Relaxed structures from a DFT study of the reaction Si-CH3 + HF → Si-F + CH4 of one molecule with one Si-CH3 bond in organosilicate glass (SiCOH) with one methyl group to three Si (modelled as Si30C10O55H30)

They can include metastable forms, forms that only their symmetry keeps from distorting, and reference structures, such as a clean host or a free molecule. Many lattices were held, and may come from another functional. Learned potentials proposed many of the starting structures, and made any amorphous part.

A cell of the film with the gas or its products, at a minimum along the reaction's path (10 C, 1 F, 31 H, 55 O and 30 Si atoms), relaxed in r2SCAN+rVV10:
127
Lattice="11.9512 -0.0943 0.067 -0.0942 12.1278 0.0674 0.0664 0.0679 11.9111" pbc="T T T"
O 2.648 5.836 0.105
Si 2.81 2.348 0.214
Si 9.576 11.7 0.316
O 3.04 10.621 0.396
O 8.798 3.567 0.624
Si 8.417 5.157 0.629
C 7.9 11.02 0.619
O 3.535 1.039 0.837
O 9.803 6.018 0.81
H 7.941 9.996 1.005
O 0.398 6.815 1.272
H 7.34 11.633 1.329
O 1.915 3 1.376
O 11.611 4.245 1.464
Si 2.825 11.774 1.512
O 10.575 11.491 1.599
Si 11.101 5.751 1.729
O 1.225 11.986 1.7
H 6.315 4.986 1.84
C 7.268 5.498 2.015
O 11.59 1.762 2.089
Si 0.513 3.198 2.122
H 7.065 6.568 2.129
Si 11.837 0.184 2.281
H 7.686 5.134 2.96
H 9.85 8.585 3.018
H 4.661 11.063 3.002
H 4.285 2.574 3.116
C 3.581 11.212 3.086
H 5.319 1.147 3.253
O 10.682 5.908 3.285
H 3.137 10.24 3.33
H 8.722 11.006 3.308
H 11.58 8.451 3.38
H 5.996 2.753 3.527
H 10.77 10.006 3.53
C 5.109 2.126 3.683
O 0.842 3.564 3.652
C 10.647 8.937 3.682
H 8.311 0.469 3.842
H 5.498 5.799 3.816
H 3.374 11.888 3.92
O 11.718 12.025 3.938
H 7.111 11.21 3.997
C 8.158 11.517 4.09
F 7.047 8.57 4.298
H 4.916 7.2 4.702
O 2.733 4.989 4.785
C 5.293 6.181 4.818
Si 10.597 5.642 4.878
Si 1.282 4.319 5.005
H 7.659 8.827 4.985
O 10.792 1.989 5.182
O 9.651 4.363 5.214
Si 11.443 0.508 5.317
O 0.146 5.423 5.359
H 6.247 6.24 5.351
Si 10.255 8.568 5.43
Si 4.75 2.108 5.485
O 9.977 6.961 5.594
Si 4.101 5.113 5.679
Si 8.778 11.101 5.772
O 3.313 1.427 5.874
O 8.902 9.441 5.906
O 8.313 2.199 5.957
Si 9.751 2.938 5.985
O 4.718 3.644 6.007
O 10.278 11.651 6.069
O 0.823 0.674 6.153
O 1.403 3.255 6.22
O 5.876 1.271 6.298
H 4.487 8.913 6.42
O 11.478 8.993 6.396
Si 1.919 1.77 6.616
Si 7.379 1.229 6.878
O 7.801 11.806 6.873
H 4.301 10.579 6.991
O 3.691 5.733 7.112
C 4.467 9.545 7.313
O 10.26 3.135 7.502
Si 0.073 9.156 7.839
O 1.685 9.195 7.778
H 5.454 9.493 7.784
O 1.269 5.956 8.133
H 5.894 6.656 8.067
O 2.075 1.701 8.225
H 7.656 6.506 8.227
O 7.452 1.783 8.378
Si 2.857 6.002 8.44
Si 3.149 9.022 8.472
O 11.488 7.775 8.732
O 11.453 10.37 8.656
C 6.726 6.693 8.775
H 5.054 0.531 8.992
Si 10.686 3.652 8.97
O 10.754 5.271 8.975
O 3.276 7.472 8.974
Si 0.028 6.397 9.088
H 6.783 7.704 9.191
H 4.149 2.014 9.278
O 0.216 3.228 9.296
Si 1.099 1.896 9.508
O 6.404 3.962 9.497
O 0.079 0.658 9.616
C 4.981 1.41 9.641
Si 6.558 2.342 9.627
O 3.199 4.923 9.596
O 3.207 9.897 9.841
O 9.624 3.143 10.053
Si 6.549 5.464 10.124
Si 11.632 11.14 10.06
H 4.751 1.05 10.646
O 0.542 6.426 10.62
O 1.972 2 10.853
O 0.89 10.606 10.852
O 10.28 11.026 10.927
O 7.425 2.051 10.977
Si 3.772 5.057 11.114
O 7.846 5.591 11.096
O 5.229 5.746 11.069
Si 2.297 9.892 11.176
Si 8.925 2.519 11.37
H 7.408 11.073 11.588
O 3.945 3.554 11.707
O 1.993 8.399 11.696
O 9.735 1.238 11.886
Si 1.439 6.906 11.876

A cell of the film with the gas or its products, at a minimum along the reaction's path (10 C, 1 F, 31 H, 55 O and 30 Si atoms), relaxed in r2SCAN+rVV10:
127
Lattice="11.9512 -0.0943 0.067 -0.0942 12.1278 0.0674 0.0664 0.0679 11.9111" pbc="T T T"
O 2.47 5.873 0.062
Si 2.592 2.382 0.172
Si 9.434 11.716 0.31
O 2.845 10.639 0.412
O 8.576 3.571 0.578
Si 8.22 5.162 0.589
C 7.762 11.04 0.641
O 3.293 1.081 0.829
O 9.605 6.014 0.786
H 7.816 10.002 0.985
O 0.21 6.756 1.24
O 1.656 3.07 1.278
H 7.233 11.628 1.395
O 10.474 11.452 1.544
Si 2.692 11.79 1.541
O 11.306 4.205 1.564
Si 10.885 5.753 1.732
H 6.115 4.973 1.804
O 1.116 11.92 1.901
C 7.058 5.508 1.965
H 6.834 6.577 2.037
Si 0.308 3.183 2.135
O 11.464 1.7 2.151
Si 11.674 0.112 2.343
H 4.751 11.349 2.8
H 7.481 5.182 2.922
C 3.677 11.286 3.004
H 5.077 1.38 3.116
H 4.093 2.848 3.084
H 3.444 10.242 3.231
O 10.467 6.022 3.273
H 8.725 10.917 3.386
H 5.813 2.939 3.488
H 2.508 8.082 3.5
C 4.906 2.335 3.611
O 0.726 3.573 3.64
H 0.764 7.861 3.704
H 8.114 0.35 3.79
H 5.311 5.927 3.788
H 7.044 11.001 3.943
H 3.447 11.881 3.892
F 10.258 9.01 4.029
O 11.4 11.934 3.983
C 1.658 8.299 4.15
C 8.051 11.407 4.092
H 1.515 9.376 4.249
H 4.66 7.309 4.671
O 2.551 5.056 4.781
C 5.092 6.31 4.786
Si 10.408 5.699 4.853
Si 1.106 4.366 4.987
O 10.609 2.027 5.138
H 1.824 7.864 5.137
O 9.468 4.412 5.181
Si 11.214 0.526 5.328
H 6.037 6.402 5.331
Si 4.555 2.228 5.414
O 11.909 5.37 5.38
Si 10.004 8.615 5.549
O 9.789 7.009 5.596
Si 3.921 5.21 5.66
O 3.116 1.537 5.776
Si 8.58 11.114 5.829
O 8.122 2.234 5.885
Si 9.561 2.973 5.936
O 4.553 3.749 5.99
O 0.64 0.724 6.096
O 8.732 9.486 6.071
O 5.67 1.355 6.2
O 1.205 3.321 6.219
O 10.041 11.755 6.18
O 11.323 9.026 6.369
H 4.328 8.933 6.465
Si 1.732 1.824 6.558
Si 7.162 1.29 6.806
O 7.535 11.854 6.839
H 4.148 10.602 7.028
O 3.528 5.844 7.091
C 4.309 9.568 7.356
O 10.05 3.156 7.463
O 1.527 9.206 7.752
H 5.292 9.514 7.833
Si 11.869 9.079 7.884
H 5.685 6.655 8.045
O 1.101 5.979 8.101
O 1.917 1.715 8.163
H 7.444 6.437 8.159
O 7.235 1.866 8.296
Si 2.684 6.044 8.428
Si 2.971 9.05 8.493
O 11.306 10.377 8.648
C 6.536 6.669 8.729
O 11.311 7.785 8.683
Si 10.512 3.662 8.924
O 10.578 5.282 8.928
O 3.083 7.503 9.009
H 4.977 0.419 9.089
Si 11.802 6.315 9.115
H 6.647 7.682 9.127
H 3.996 1.88 9.187
O 0.054 3.247 9.216
Si 0.933 1.915 9.441
O 6.191 3.953 9.532
O 11.857 0.59 9.62
C 4.834 1.353 9.645
Si 6.378 2.335 9.603
O 3.039 4.943 9.558
O 2.985 9.934 9.854
O 9.485 3.143 10.035
Si 11.453 11.176 10.038
Si 6.357 5.47 10.105
O 0.356 6.441 10.581
H 4.568 1.078 10.668
O 1.802 2.015 10.787
O 7.294 2 10.909
O 0.688 10.672 10.884
O 10.081 11.077 10.873
Si 3.592 5.08 11.085
O 7.665 5.619 11.056
O 5.048 5.773 11.058
Si 2.081 9.926 11.196
Si 8.768 2.512 11.34
H 7.238 11.133 11.631
O 3.748 3.577 11.682
O 1.756 8.43 11.699
Si 1.242 6.917 11.848
O 9.593 1.263 11.913

A cell of the film after the reaction, with the volatile product taken out (9 C, 1 F, 27 H, 55 O and 30 Si atoms), relaxed in r2SCAN+rVV10:
122
Lattice="11.9512 -0.0943 0.067 -0.0942 12.1278 0.0674 0.0664 0.0679 11.9111" pbc="T T T"
O 2.46 5.859 0.093
Si 2.594 2.356 0.18
Si 9.404 11.722 0.274
O 2.841 10.619 0.43
C 7.715 11.063 0.547
O 8.62 3.575 0.589
Si 8.229 5.16 0.607
O 3.303 1.055 0.834
O 9.6 6.038 0.793
H 7.75 10.017 0.867
O 0.205 6.806 1.243
O 1.639 3.015 1.285
H 7.182 11.64 1.307
O 11.344 4.251 1.531
Si 2.605 11.79 1.524
O 10.361 11.491 1.581
Si 10.891 5.785 1.728
O 1.004 11.985 1.708
H 6.134 4.936 1.836
C 7.07 5.483 1.992
Si 0.29 3.199 2.125
H 6.834 6.549 2.064
O 11.382 1.751 2.154
Si 11.611 0.159 2.301
H 7.505 5.162 2.946
H 4.158 2.627 3.019
H 4.452 11.13 3.019
C 3.37 11.261 3.105
H 5.139 1.165 3.178
O 10.471 6.023 3.273
H 5.874 2.75 3.431
H 2.938 10.287 3.361
H 8.681 10.891 3.379
C 4.965 2.158 3.594
O 0.723 3.592 3.625
H 8.099 0.333 3.791
H 5.361 6.014 3.828
H 3.156 11.946 3.929
O 11.468 11.964 3.948
F 10.318 9.018 4.038
H 7.019 10.995 3.991
C 8.035 11.393 4.103
H 4.614 7.35 4.704
O 2.577 5.068 4.753
C 5.089 6.372 4.823
Si 10.433 5.707 4.854
Si 1.13 4.382 4.967
O 10.636 2.031 5.125
O 9.503 4.416 5.192
Si 11.256 0.536 5.3
O -0.008 5.489 5.3
Si 4.604 2.187 5.395
H 6.011 6.5 5.4
Si 3.949 5.197 5.636
O 9.814 7.016 5.597
Si 10.052 8.617 5.554
O 3.155 1.543 5.799
Si 8.616 11.114 5.827
O 8.154 2.238 5.896
Si 9.595 2.973 5.937
O 4.629 3.741 5.865
O 0.676 0.736 6.077
O 8.782 9.489 6.078
O 10.088 11.748 6.135
O 5.706 1.345 6.233
O 1.238 3.334 6.197
O 11.383 9.003 6.37
H 4.38 8.956 6.456
Si 1.758 1.839 6.554
Si 7.204 1.293 6.826
O 7.596 11.862 6.859
H 4.161 10.62 7.024
O 3.547 5.72 7.109
C 4.344 9.589 7.348
O 10.096 3.145 7.461
O 1.562 9.226 7.792
H 5.327 9.554 7.826
Si 11.902 9.084 7.894
O 1.124 5.989 8.104
H 5.689 6.691 8.074
O 1.917 1.737 8.161
H 7.451 6.522 8.225
O 7.269 1.873 8.316
Si 2.707 6.015 8.428
Si 3.023 9.042 8.493
O 11.305 10.387 8.625
O 11.346 7.799 8.708
C 6.524 6.715 8.778
Si 10.527 3.675 8.922
O 10.597 5.295 8.904
O 3.145 7.481 8.96
H 4.971 0.462 9.051
Si 11.823 6.318 9.119
H 3.996 1.923 9.198
O 0.06 3.258 9.249
H 6.594 7.723 9.199
Si 0.938 1.92 9.444
O 6.186 3.981 9.502
O 11.859 0.595 9.611
C 4.839 1.382 9.631
Si 6.384 2.364 9.596
O 3.026 4.936 9.59
O 3.078 9.897 9.873
O 9.472 3.183 10.019
Si 11.477 11.175 10.02
Si 6.348 5.481 10.123
O 0.362 6.417 10.59
H 4.587 1.085 10.651
O 1.82 1.996 10.782
O 0.749 10.665 10.809
O 7.279 2.059 10.924
O 10.129 11.053 10.891
Si 3.583 5.069 11.114
O 7.654 5.604 11.079
O 5.04 5.761 11.084
Si 2.122 9.911 11.177
Si 8.773 2.538 11.326
H 7.205 11.186 11.529
O 3.743 3.565 11.711
O 1.772 8.417 11.665
O 9.593 1.263 11.842
Si 1.243 6.915 11.852

A cell of the film after the reaction, with the volatile product taken out (9 C, 1 F, 27 H, 55 O and 30 Si atoms), relaxed in r2SCAN+rVV10:
122
Lattice="11.9512 -0.0943 0.067 -0.0942 12.1278 0.0674 0.0664 0.0679 11.9111" pbc="T T T"
O 2.471 5.865 0.081
Si 2.598 2.361 0.186
Si 9.415 11.72 0.288
O 2.847 10.626 0.428
O 8.605 3.575 0.592
Si 8.231 5.164 0.599
C 7.728 11.061 0.575
O 3.308 1.06 0.839
O 9.608 6.03 0.788
H 7.76 10.016 0.9
O 0.214 6.787 1.248
O 1.653 3.026 1.297
H 7.195 11.645 1.331
O 11.339 4.234 1.532
Si 2.631 11.789 1.535
O 10.396 11.477 1.574
Si 10.895 5.772 1.728
H 6.135 4.95 1.826
O 1.037 11.97 1.763
C 7.066 5.507 1.974
H 6.82 6.572 2.022
Si 0.298 3.193 2.131
O 11.405 1.736 2.158
Si 11.63 0.146 2.318
H 7.498 5.211 2.937
H 4.526 11.159 2.985
H 4.15 2.724 3.053
C 3.442 11.26 3.094
H 5.096 1.235 3.164
O 10.47 6.009 3.272
H 3.04 10.273 3.352
H 8.691 10.904 3.371
H 5.87 2.792 3.463
C 4.947 2.218 3.61
O 0.716 3.591 3.634
H 8.148 0.362 3.788
H 5.362 5.957 3.822
H 3.227 11.933 3.928
F 10.318 9.006 4.032
H 7.026 11.051 3.969
O 11.451 11.957 3.964
C 8.052 11.419 4.093
H 4.614 7.322 4.65
O 2.569 5.061 4.767
C 5.087 6.347 4.804
Si 10.426 5.702 4.855
Si 1.121 4.379 4.978
O 10.629 2.029 5.137
O 9.494 4.413 5.197
Si 11.246 0.533 5.315
Si 4.59 2.204 5.413
O 11.934 5.393 5.374
H 6.007 6.494 5.38
Si 10.042 8.614 5.548
Si 3.939 5.203 5.65
O 9.804 7.012 5.594
O 3.143 1.545 5.802
Si 8.61 11.117 5.821
O 8.146 2.236 5.903
Si 9.586 2.973 5.945
O 4.605 3.747 5.922
O 0.667 0.732 6.09
O 8.768 9.49 6.058
O 5.695 1.349 6.233
O 1.225 3.331 6.208
O 10.077 11.749 6.155
O 11.365 9.008 6.371
H 4.37 8.917 6.474
Si 1.749 1.837 6.563
Si 7.193 1.286 6.825
O 7.577 11.854 6.848
H 4.174 10.589 7.027
O 3.541 5.774 7.105
C 4.34 9.558 7.36
O 10.085 3.148 7.47
O 1.554 9.213 7.778
H 5.321 9.513 7.842
Si 11.895 9.08 7.891
O 1.114 5.977 8.108
H 5.698 6.659 8.051
O 1.916 1.735 8.169
H 7.461 6.506 8.211
O 7.264 1.853 8.32
Si 2.697 6.021 8.433
Si 3.005 9.036 8.5
O 11.312 10.382 8.635
O 11.335 7.793 8.699
C 6.53 6.694 8.758
Si 10.522 3.671 8.932
O 10.589 5.291 8.924
O 3.114 7.482 8.994
H 4.971 0.442 9.074
Si 11.816 6.316 9.123
H 4 1.908 9.197
H 6.589 7.705 9.173
O 0.058 3.255 9.252
Si 0.937 1.919 9.453
O 6.196 3.964 9.508
O 11.859 0.594 9.62
C 4.838 1.37 9.642
Si 6.386 2.347 9.604
O 3.032 4.929 9.579
O 3.046 9.908 9.869
O 9.473 3.169 10.03
Si 11.471 11.175 10.029
Si 6.358 5.47 10.113
O 0.364 6.429 10.591
H 4.58 1.086 10.664
O 1.814 1.999 10.794
O 0.731 10.67 10.84
O 7.284 2.037 10.928
O 10.114 11.06 10.886
Si 3.59 5.068 11.104
O 7.665 5.605 11.066
O 5.048 5.756 11.071
Si 2.111 9.916 11.188
Si 8.771 2.529 11.339
H 7.22 11.181 11.556
O 3.747 3.567 11.707
O 1.769 8.424 11.684
O 9.597 1.264 11.87
Si 1.249 6.916 11.854

A cell of the film after the gas was taken out (10 C, 30 H, 55 O and 30 Si atoms), relaxed in r2SCAN+rVV10:
125
Lattice="11.9512 -0.0943 0.067 -0.0942 12.1278 0.0674 0.0664 0.0679 11.9111" pbc="T T T"
O 2.653 5.835 0.138
Si 2.803 2.338 0.193
Si 9.578 11.705 0.282
O 3.022 10.596 0.419
O 8.826 3.563 0.604
Si 8.425 5.145 0.636
C 7.893 11.041 0.569
O 3.521 1.027 0.82
O 9.79 6.029 0.841
H 7.93 9.994 0.889
O 1.876 2.98 1.332
O 0.392 6.818 1.272
H 7.356 11.618 1.327
O 11.592 4.251 1.485
Si 2.792 11.774 1.504
O 10.543 11.499 1.59
Si 11.097 5.761 1.749
O 1.191 12.004 1.655
H 6.334 4.879 1.859
C 7.259 5.444 2.02
O 11.564 1.768 2.118
Si 0.502 3.196 2.121
H 6.999 6.504 2.095
Si 11.811 0.184 2.272
H 7.696 5.128 2.974
H 4.591 11.073 3.039
H 4.322 2.541 3.06
H 9.755 8.566 3.086
C 3.511 11.235 3.103
H 5.337 1.101 3.221
O 10.692 5.934 3.305
H 11.491 8.468 3.411
H 3.047 10.275 3.36
H 8.655 10.912 3.37
H 6.035 2.702 3.473
C 5.139 2.09 3.635
O 0.888 3.577 3.635
H 10.658 10.006 3.575
C 10.556 8.936 3.735
H 5.522 5.902 3.835
H 8.116 0.324 3.904
H 3.303 11.93 3.92
O 11.712 11.992 3.921
H 7.05 10.979 4.113
C 8.071 11.374 4.168
H 4.835 7.258 4.729
O 2.747 5.021 4.796
C 5.284 6.266 4.836
Si 10.605 5.642 4.895
Si 1.302 4.326 4.999
O 10.824 1.99 5.149
O 9.662 4.351 5.193
Si 11.443 0.495 5.295
Si 4.779 2.106 5.438
O 0.156 5.412 5.364
H 6.221 6.368 5.393
Si 10.222 8.554 5.498
O 9.975 6.936 5.639
Si 4.126 5.126 5.672
O 3.337 1.443 5.838
Si 8.768 11.043 5.845
O 8.338 2.173 5.917
O 4.776 3.658 5.917
Si 9.77 2.923 5.954
O 0.842 0.665 6.109
O 8.941 9.425 6.074
O 10.261 11.67 6.054
O 1.427 3.252 6.203
O 5.897 1.271 6.264
O 11.526 8.938 6.39
H 4.518 8.973 6.423
Si 1.936 1.76 6.58
Si 7.395 1.238 6.863
O 7.813 11.815 6.929
H 4.321 10.629 7.02
O 3.744 5.679 7.138
C 4.498 9.591 7.326
O 10.272 3.119 7.474
Si 0.107 9.147 7.833
O 1.721 9.209 7.784
H 5.486 9.54 7.792
O 1.314 5.968 8.129
H 5.884 6.711 8.112
O 2.091 1.674 8.189
O 7.452 1.859 8.338
H 7.648 6.581 8.278
Si 2.899 6.003 8.447
Si 3.184 9.036 8.476
O 11.472 10.368 8.63
C 6.712 6.746 8.824
O 11.542 7.783 8.765
Si 10.711 3.652 8.932
O 10.791 5.27 8.923
O 3.332 7.479 8.949
H 5.076 0.558 8.97
Si 0.064 6.389 9.082
H 4.159 2.032 9.265
O 0.241 3.221 9.253
H 6.754 7.751 9.257
Si 1.116 1.886 9.471
O 6.394 4 9.505
O 0.088 0.656 9.593
C 4.998 1.434 9.623
Si 6.565 2.381 9.606
O 3.219 4.941 9.625
O 3.24 9.89 9.858
O 9.653 3.166 10.029
Si 11.645 11.136 10.035
Si 6.546 5.492 10.151
H 4.773 1.069 10.627
O 0.555 6.372 10.624
O 1.999 1.996 10.808
O 0.906 10.608 10.826
O 7.447 2.073 10.943
O 10.296 11.018 10.908
Si 3.78 5.061 11.146
O 7.852 5.603 11.111
O 5.236 5.754 11.118
Si 2.299 9.881 11.172
Si 8.951 2.529 11.336
H 7.384 11.158 11.55
O 3.947 3.551 11.723
O 1.978 8.383 11.667
O 9.758 1.241 11.838
Si 1.435 6.89 11.878

A cell of the film with the gas or its products, at a minimum along the reaction's path (10 C, 1 F, 31 H, 55 O and 30 Si atoms), relaxed in r2SCAN+rVV10:
127
Lattice="11.9381 -0.1924 -0.2767 -0.1928 12.2302 -0.2485 -0.2786 -0.251 11.684" pbc="T T T"
Si 3.595 7.635 -0.22
C 9.11 9.67 -0.161
O 3.09 9.172 -0.127
O 5.886 3.174 0.049
O 1.364 11.116 0.018
O 3.425 4.18 0.056
O 0.827 4.55 0.059
H 7.43 0.395 0.177
O 2.407 6.62 0.17
Si 4.32 2.849 0.291
Si 7.386 10.089 0.277
H 0.151 1.547 0.395
Si 2.231 5.08 0.686
O 10.414 5.061 0.702
H 9.733 9.73 0.733
O 7.807 4.796 0.754
O 4.826 7.349 0.772
O 7.324 11.542 1.084
C 0.692 1.383 1.33
H 1.61 1.975 1.294
O 6.792 9.017 1.332
Si 0.916 11.854 1.385
H 9.425 2.185 1.492
Si 9.158 4.628 1.636
H 11.69 7.65 1.583
O 11.593 10.82 1.722
O 4.158 2.453 1.883
Si 5.764 7.927 1.93
H 0.085 1.772 2.153
H 1.397 8.374 2.248
C 9.396 2.93 2.296
C 2.211 5 2.524
O 2.097 11.775 2.529
Si 6.59 12.001 2.461
O 6.426 1.326 2.564
O 6.597 6.72 2.568
C 0.378 8.285 2.642
O 5.223 11.164 2.693
H 10.337 2.868 2.853
H 2.098 3.968 2.87
H 3.144 5.394 2.945
H 1.383 5.589 2.93
O 9.007 5.679 2.879
Si 11.658 9.715 2.922
H 8.584 2.655 2.975
Si 5.213 2.27 3.081
O 4.841 8.593 3.086
O 10.133 9.564 3.447
O 5.876 3.68 3.522
H 0.412 7.596 3.494
Si 7.78 6.435 3.62
O 7.565 11.757 3.727
Si 4.815 10.037 3.798
Si 2.084 11.321 4.093
O 8.314 7.815 4.243
O 4.518 1.626 4.392
O 3.345 10.336 4.366
O 0.691 10.543 4.369
Si 9.384 8.92 4.716
O 7.147 5.558 4.824
Si 6.254 4.232 4.998
O 5.936 10.101 4.978
Si 7.291 10.998 5.137
H 10.179 5.17 5.229
O 2.423 0.374 5.33
O 8.566 10.086 5.478
Si 3.715 1.252 5.749
O 10.481 8.287 5.694
O 7.157 3.094 5.764
O 4.863 4.549 5.784
C 10.134 5.488 6.276
O 0.703 7.05 6.444
O 3.266 2.595 6.534
O 7.269 -0.17 6.574
H 9.082 5.599 6.558
Si 11.051 7.049 6.56
O 4.665 0.363 6.711
O 2.404 5.051 6.84
Si 3.723 4.112 6.865
H 10.556 4.684 6.889
H 7.459 9 7.333
Si 7.405 3.011 7.375
Si 1.873 6.48 7.407
Si 6.059 0.338 7.535
O 3.152 7.482 7.452
O 8.907 2.746 7.911
O 6.984 4.484 7.891
O 6.422 1.855 7.971
O 10.965 7.498 8.13
O 5.589 6.641 8.196
O 4.398 4.264 8.342
C 7.646 9.355 8.349
H 2.262 9.757 8.326
H 8.495 10.043 8.311
Si 4.35 7.635 8.534
O 5.752 11.575 8.543
O 4.843 9.153 8.556
Si 5.748 5.114 8.708
H 1.27 11.128 8.825
O 1.219 6.392 8.905
H 7.946 8.479 8.934
Si 6.101 10.064 9.047
C 2.104 10.482 9.128
H 2.999 11.103 9.197
H 9.016 0.185 9.388
H 10.718 0.701 9.361
Si 9.221 2.606 9.531
Si 0.009 7.245 9.622
C 9.743 0.872 9.83
H 3.668 1.538 9.831
O 10.4 3.633 9.971
O 3.803 7.121 9.957
O 7.873 3.074 10.308
O 6.09 5.031 10.278
O 11.143 6.121 10.379
O 0.496 8.564 10.41
Si 1.63 9.7 10.722
O 6.126 10.007 10.678
H 9.254 10.106 10.783
H 9.816 0.638 10.895
C 3.544 1.223 10.874
H 4.2 0.362 11.039
F 7.143 0.627 11.039
H 2.507 0.908 11.012
Si 11.032 4.657 11.049
H 8.902 8.402 11.124
Si 6.779 3.869 11.188

A cell of the film with the gas or its products, at a minimum along the reaction's path (10 C, 1 F, 31 H, 55 O and 30 Si atoms), relaxed in r2SCAN+rVV10:
127
Lattice="11.9381 -0.1924 -0.2767 -0.1928 12.2302 -0.2485 -0.2786 -0.251 11.684" pbc="T T T"
Si 3.485 7.63 -0.195
C 9.067 9.677 -0.163
O 5.843 2.958 -0.111
O 2.922 9.144 -0.099
O 3.445 4.153 0.025
O 0.822 4.439 0.007
O 1.229 11.11 -0.012
O 2.334 6.556 0.14
Si 4.271 2.769 0.237
Si 7.358 10.171 0.259
H 0.044 1.581 0.404
F 9.42 0.901 0.534
Si 2.206 5.008 0.644
O 10.382 4.9 0.66
H 9.67 9.662 0.748
H 8.701 0.347 0.849
O 7.808 4.433 0.808
O 4.697 7.386 0.827
O 7.381 11.602 1.104
C 0.609 1.404 1.32
H 1.527 1.995 1.28
O 6.68 9.093 1.253
Si 0.833 11.874 1.36
H 11.718 7.656 1.643
Si 9.171 4.555 1.689
O 11.54 10.831 1.736
O 4.169 2.416 1.841
Si 5.69 8.004 1.91
H 0.011 1.778 2.157
H 9.688 2.19 2.153
H 1.414 8.42 2.3
C 2.173 4.934 2.484
O 6.554 6.802 2.513
O 2.045 11.811 2.481
O 6.484 1.412 2.583
Si 6.816 -0.15 2.713
C 9.553 3.1 2.738
O 8.966 5.818 2.716
C 0.397 8.318 2.695
O 5.247 11.25 2.676
H 2.06 3.905 2.839
H 3.101 5.337 2.906
H 1.339 5.525 2.875
Si 11.65 9.748 2.946
Si 5.218 2.311 3.053
O 4.818 8.685 3.092
H 10.474 3.296 3.3
H 8.754 2.925 3.466
O 5.799 3.758 3.483
Si 7.759 6.508 3.536
O 10.132 9.592 3.479
H 0.447 7.644 3.558
O 7.588 11.814 3.735
Si 4.812 10.135 3.786
Si 2.061 11.403 4.058
O 8.284 7.869 4.212
O 3.344 10.453 4.343
O 4.532 1.662 4.366
O 0.685 10.609 4.374
O 7.155 5.599 4.734
Si 9.363 8.943 4.73
Si 6.224 4.306 4.946
O 5.928 10.18 4.971
H 10.276 5.227 5.052
Si 7.297 11.051 5.137
O 2.397 0.472 5.279
O 8.552 10.116 5.493
Si 3.712 1.308 5.716
O 7.121 3.161 5.707
O 10.443 8.287 5.714
O 4.864 4.649 5.776
C 10.202 5.462 6.12
H 9.142 5.521 6.383
O 3.31 2.652 6.521
Si 11.051 7.033 6.531
O 0.725 7.113 6.466
O 7.27 -0.116 6.574
O 4.643 0.384 6.668
H 10.634 4.624 6.679
Si 3.743 4.174 6.865
O 2.399 5.08 6.851
Si 7.38 3.067 7.314
H 7.404 9.04 7.323
Si 1.885 6.512 7.427
Si 6.034 0.396 7.496
O 3.196 7.473 7.483
O 8.878 2.774 7.83
O 6.374 1.925 7.908
O 6.993 4.539 7.858
O 10.897 7.395 8.117
O 4.417 4.324 8.344
C 7.602 9.405 8.333
H 2.122 9.629 8.332
H 8.463 10.075 8.289
O 5.634 6.683 8.352
H 10.245 0.474 8.488
O 5.73 11.656 8.53
Si 4.358 7.659 8.6
O 4.816 9.195 8.604
Si 5.789 5.12 8.756
H 1.1 10.997 8.773
O 1.216 6.417 8.917
H 7.882 8.528 8.926
Si 6.071 10.139 9.034
C 1.94 10.376 9.109
H 2.822 11.016 9.169
H 8.813 0.064 9.443
C 9.716 0.686 9.422
Si 9.216 2.455 9.422
Si -0.067 7.168 9.623
H 3.557 1.399 9.82
O 10.384 3.449 9.954
O 3.765 7.157 10.003
H 10.335 0.395 10.269
O 7.861 2.799 10.269
O 6.19 4.892 10.303
O 11.092 5.964 10.322
O 0.328 8.497 10.455
Si 1.463 9.649 10.729
O 6.127 10.181 10.66
H 9.271 10.119 10.825
C 3.353 1.159 10.871
H 2.279 0.99 10.974
Si 11.005 4.504 11.012
H 3.878 0.227 11.108
H 8.813 8.424 11.08
Si 6.806 3.641 11.162
